Relaxed structures: Ia-3 Pr2O3(100) on I-4 Cu2ZnSnS4(100)

1 cell of Pr2O3(100) on 2 of Cu2ZnSnS4(100), with [010] along [001]; the film is strained by −3.8% and −4.0% in the plane and +4.9% along its normal. The learned potential PET-MAD placed the film on the substrate, for up to three pairs of terminations. DFT then relaxed up to 6 Å on each side of the interface, with the rest of the substrate held and the rest of the film rigid, and the same atoms of each slab alone.

The interface (Cu36O96Pr64S72Sn18Zn18), relaxed in r2SCAN+rVV10:
304
Lattice="0 10.7689 0 -10.7916 0 0 0 0 64.8" pbc="T T F"
S -6.854 6.584 6.922
S -1.458 6.584 6.922
S -9.363 9.623 6.858
S -3.967 9.623 6.858
Sn -8.13 8.156 8.171
Sn -2.735 8.156 8.171
Zn -5.644 5.97 8.622
Zn -0.248 5.97 8.622
Cu -10.537 10.191 8.564
Cu -5.141 10.191 8.564
Cu -8.105 2.675 9.389
Cu -2.709 2.675 9.389
S -9.551 1.166 9.716
S -4.156 1.166 9.716
S -6.653 4.163 9.768
S -1.258 4.163 9.768
S -6.733 9.38 9.846
S -1.338 9.38 9.846
S -9.369 6.748 9.866
S -3.973 6.748 9.866
Cu -8.063 5.372 11.143
Cu -2.667 5.372 11.143
Cu -10.773 8.05 11.126
Cu -5.377 8.05 11.126
Zn -8.083 10.719 11.14
Zn -2.687 10.719 11.14
Sn -10.763 2.676 11.231
Sn -5.367 2.676 11.231
S -6.69 6.687 12.442
S -1.294 6.687 12.442
S -9.53 9.462 12.48
S -4.134 9.462 12.48
S -6.816 1.28 12.605
S -1.42 1.28 12.605
S -9.329 4.11 12.576
S -3.933 4.11 12.576
Cu -5.396 0 13.869
Cu 0 0 13.869
Cu -8.094 2.692 13.869
Cu -2.698 2.692 13.869
Zn -5.396 5.385 13.869
Zn 0 5.385 13.869
Sn -8.094 8.077 13.869
Sn -2.698 8.077 13.869
S -9.399 1.3 15.139
S -4.003 1.3 15.139
S -6.823 4.085 15.174
S -1.428 4.085 15.174
S -9.486 6.684 15.296
S -4.091 6.684 15.296
S -6.666 9.469 15.261
S -1.27 9.469 15.261
Zn -8.094 0 16.567
Zn -2.698 0 16.567
Sn -5.396 2.692 16.567
Sn 0 2.692 16.567
Cu -8.094 5.385 16.567
Cu -2.698 5.385 16.567
Cu -5.396 8.077 16.567
Cu 0 8.077 16.567
S -6.701 6.684 17.837
S -1.305 6.684 17.837
S -9.521 9.469 17.872
S -4.125 9.469 17.872
S -6.789 1.3 17.994
S -1.393 1.3 17.994
S -9.364 4.085 17.959
S -3.968 4.085 17.959
Cu -5.396 0 19.264
Cu 0 0 19.264
Cu -8.094 2.692 19.264
Cu -2.698 2.692 19.264
Zn -5.396 5.385 19.264
Zn 0 5.385 19.264
Sn -8.094 8.077 19.264
Sn -2.698 8.077 19.264
S -9.399 1.3 20.535
S -4.003 1.3 20.535
S -6.823 4.085 20.57
S -1.428 4.085 20.57
S -9.486 6.684 20.692
S -4.091 6.684 20.692
S -6.666 9.469 20.657
S -1.27 9.469 20.657
Zn -8.094 0 21.962
Zn -2.698 0 21.962
Sn -5.396 2.692 21.962
Sn 0 2.692 21.962
Cu -8.094 5.385 21.962
Cu -2.698 5.385 21.962
Cu -5.396 8.077 21.962
Cu 0 8.077 21.962
S -6.701 6.684 23.233
S -1.305 6.684 23.233
S -9.521 9.469 23.267
S -4.125 9.469 23.267
S -6.789 1.3 23.39
S -1.393 1.3 23.39
S -9.364 4.085 23.355
S -3.968 4.085 23.355
Cu -5.396 0 24.66
Cu 0 0 24.66
Cu -8.094 2.692 24.66
Cu -2.698 2.692 24.66
Zn -5.396 5.385 24.66
Zn 0 5.385 24.66
Sn -8.094 8.077 24.66
Sn -2.698 8.077 24.66
S -9.391 1.292 25.913
S -3.984 1.292 25.919
S -6.795 4.054 25.958
S -1.465 4.114 25.964
S -9.494 6.692 26.08
S -4.081 6.663 26.092
S -6.655 9.465 26.053
S -1.273 9.475 26.052
Sn -0.05 2.667 27.302
Cu -8.107 5.338 27.286
Zn -8.08 0.008 27.356
Zn -2.683 0.025 27.381
Sn -5.315 2.712 27.375
Cu -2.728 5.379 27.448
Cu -5.38 8.066 27.377
Cu -0.017 8.062 27.36
S -6.765 6.685 28.564
S -4.006 9.379 28.645
S -9.559 9.513 28.617
S -9.471 4.145 28.673
S -1.275 6.674 28.655
S -6.594 1.155 28.824
S -1.45 1.399 28.835
S -3.939 4.061 28.911
Cu -8.095 2.611 29.131
Zn -5.025 5.914 29.768
Cu -0.39 10.454 29.812
Cu -5.665 10.094 29.87
Cu -2.173 3.322 30.006
Sn -8.158 8.105 30.037
Zn -0.186 5.243 30.173
Sn -2.507 8.127 30.184
O -1.041 3.993 31.314
S -9.422 6.584 31.34
S -3.931 6.72 31.527
S -6.94 9.488 31.529
S -1.407 9.669 31.617
Pr -4.155 9.419 33.339
Pr -0.054 4.898 33.413
Pr -1.974 1.809 33.581
Pr -7.475 7.174 33.794
O -8.978 5.513 34.496
O -5.9 8.777 34.52
O -0.707 0.301 34.623
O -3.649 0.455 34.593
O -3.291 3.266 34.64
O -0.381 3.106 34.75
O -3.088 8.307 34.805
O -1.063 6.04 34.919
O -6.175 5.848 35.073
O -8.689 8.448 35.146
O -7.402 1.757 35.511
Pr -9.941 1.393 36.043
Pr -4.877 2.124 36.015
Pr -7.646 4.29 36.087
Pr -7.189 10.004 36.121
Pr -10.121 6.939 36.247
Pr -4.724 7.324 36.2
Pr -2.009 9.912 36.194
Pr -2.022 4.351 36.285
O -3.55 5.753 37.425
O -0.508 8.545 37.404
O -5.63 0.488 37.46
O -9.174 3.031 37.471
O -0.826 0.712 37.624
O -3.234 2.784 37.643
O -8.482 5.92 37.622
O -6.334 8.352 37.618
O -8.709 0.056 37.71
O -6.108 3.474 37.671
O -0.646 5.545 37.828
O -3.394 8.76 37.76
Pr -7.402 1.767 38.687
Pr -2.032 7.156 38.769
Pr -4.449 4.401 39.086
Pr -9.828 4.463 39.122
Pr -4.986 9.814 39.108
Pr -10.386 9.878 39.083
Pr -2.016 1.754 39.407
Pr -7.411 7.139 39.408
O -3.386 0.111 40.394
O -0.644 3.396 40.393
O -6.04 5.496 40.393
O -8.781 8.781 40.394
O -6.335 0.601 40.513
O -8.486 2.908 40.512
O -3.09 5.985 40.511
O -0.94 8.293 40.512
O -0.464 0.447 40.786
O -3.567 3.061 40.786
O -8.962 5.831 40.787
O -5.858 8.446 40.785
Pr -4.713 1.431 42.017
Pr -10.109 2.078 42.016
Pr -7.41 4.446 42.016
Pr -2.015 4.446 42.016
Pr -4.713 6.815 42.015
Pr -10.109 7.462 42.016
Pr -7.41 9.831 42.016
Pr -2.015 9.831 42.016
O -8.962 0.447 43.245
O -5.859 3.061 43.245
O -0.464 5.832 43.245
O -3.568 8.445 43.245
O -3.09 0.601 43.521
O -0.939 2.908 43.521
O -6.335 5.986 43.519
O -8.486 8.293 43.521
O -6.04 0.112 43.639
O -8.781 3.397 43.638
O -3.385 5.495 43.638
O -0.645 8.78 43.639
Pr -7.411 1.755 44.625
Pr -2.016 7.138 44.626
Pr -10.423 4.447 44.957
Pr -5.027 4.447 44.957
Pr -9.794 9.832 44.957
Pr -4.398 9.831 44.958
Pr -2.015 1.754 45.29
Pr -7.411 7.138 45.29
O -0.644 0.112 46.276
O -3.386 3.397 46.277
O -8.781 5.496 46.277
O -6.04 8.781 46.276
O -8.485 0.6 46.394
O -6.335 2.909 46.395
O -0.939 5.985 46.395
O -3.09 8.292 46.395
O -3.566 0.447 46.67
O -0.463 3.061 46.668
O -5.859 5.831 46.669
O -8.963 8.446 46.669
Pr -10.108 1.431 47.898
Pr -4.714 2.078 47.899
Pr -7.411 4.446 47.899
Pr -2.014 4.446 47.899
Pr -10.109 6.815 47.9
Pr -4.713 7.462 47.899
Pr -7.411 9.831 47.898
Pr -2.014 9.83 47.898
O -5.86 0.447 49.128
O -8.963 3.061 49.128
O -3.566 5.832 49.128
O -0.463 8.446 49.128
O -0.939 0.601 49.402
O -3.091 2.908 49.403
O -8.486 5.985 49.404
O -6.335 8.293 49.404
O -8.781 0.111 49.52
O -6.041 3.396 49.522
O -0.644 5.496 49.522
O -3.385 8.782 49.521
Pr -7.412 1.754 50.508
Pr -2.015 7.139 50.508
Pr -9.794 4.446 50.841
Pr -4.398 4.447 50.839
Pr -10.423 9.831 50.84
Pr -5.027 9.832 50.84
Pr -2.013 1.757 51.238
Pr -7.41 7.124 51.159
O -8.813 8.696 52.149
O -3.298 0.014 52.247
O -0.726 3.514 52.249
O -6.01 5.536 52.184
O -6.194 0.704 52.266
O -8.615 2.81 52.285
O -3.087 5.922 52.364
O -0.934 8.363 52.366
O -0.289 0.511 52.463
O -3.747 3.016 52.485
O -5.898 8.486 52.521
O -8.897 5.75 52.566
Pr -7.382 4.289 53.708
Pr -7.473 9.93 53.705
Pr -4.723 6.967 53.753
Pr -10.08 7.32 53.806
Pr -4.548 1.36 53.935
Pr -2.222 4.259 53.904
Pr -1.785 10.01 53.901
Pr -10.267 2.116 53.96
O -1.992 1.768 54.449
O -3.277 8.416 54.914
O -0.799 5.876 54.954
O -9.085 0.39 55.121
O -6.1 0.238 55.224
O -6.326 5.915 55.193
O -8.452 8.329 55.153
O -5.644 3.113 55.303
O -8.709 3.28 55.303
O -0.552 8.779 55.626
O -3.551 5.481 55.663
Pr -2.023 7.178 56.248
Pr -7.471 1.633 56.419
Pr -5.363 4.782 56.647
Pr -9.4 9.514 56.781
O -8.311 0.243 57.909
